Monoclinic CdAl4SbP3Se from first principles

CdAl4SbP3Se was built from CdAl4As4Se (R3m; itself a constructed crystal) by replacing 25% of the As by Sb in an ordered pattern, then replacing As by P.

The geometry is from HSE06 (VASP, 450 eV cutoff) under symmetry constraints. Values from r2SCAN (VASP) and the machine-learned potential PET-OMAD-S follow a separate relaxation.

Computing times, on virtual CPUs of a shared Intel Xeon server
Method | k-points | One run
HSE06 (VASP) | 4×3×1 | not given
r2SCAN (VASP) | 5×3×1 | not given
r2SCAN+D3(BJ) (GPAW) | 5×3×1 | 9.5 min on 2 CPUs
DD-r2SCANH (VASP) | 3×2×1 | not given
PET-OMAD-S | n/a | under 1 s on 1 CPU
One run is the wall time to compute the 20-atom cell from scratch, at fixed geometry with those k-points, plus any analysis of its bands, orbitals and charges, which differs between methods. One run of DD-r2SCANH (VASP) leaves out the run for its permittivity. Semilocal runs correct the energies, forces and stresses of HSE06 (VASP) for a coarse k-mesh, and a single run's time leaves them out.

Spin-orbit coupling is left out of the properties listed below, though the crystal holds Sb. The formation energy's elemental references include orthorhombic P. The HSE06 k-mesh is coarse, which can put its gap about 0.05 eV off.

Property | HSE06 | r2SCAN | PET-OMAD-S
Band gap (eV) | 1.24 | 0.91 | n/a
Formation energy (eV/atom) | −0.589 | −0.594 | −0.440
Volume per atom (Å³) | 23.44 | 23.49 | 23.24
Bulk modulus (GPa) | n/a | n/a | 68

In HSE06 the valence edge is mainly Sb p. Local-orbital PBEsol+D3(BJ) in the program PySCF disagrees on the band gap, giving 0.46 eV. PBEsol in the program VASP disagrees on the band gap, giving 0.52 eV.

At 0 K, PET-OMAD-S finds no imaginary vibration in a supercell of 80 atoms.

The crystal is monoclinic (Pm). Its primitive cell in POSCAR format:
CdAl4SbP3Se
1.0
0 -4.0247 0
0.9588 0 6.9122
-16.8504 0 0.0082
Al Sb P Se Cd
8 2 6 2 2
Direct
0 0.197 0.5846
0.5 0.6902 0.5763
0.5 0.8866 0.2099
0 0.4197 0.2107
0.5 0.1146 0.7787
0 0.5679 0.787
0 0.8013 0.3962
0.5 0.2967 0.3945
0 0.0529 0.1509
0.5 0.7425 0.7338
0.5 0.5531 0.1649
0 0.2412 0.7294
0.5 0.9495 0.3521
0 0.4536 0.3535
0 0.8495 0.5382
0.5 0.3429 0.5379
0.5 0.1606 0.9218
0 0.628 0.931
0 0.9966 0.987
0.5 0.5067 0.0145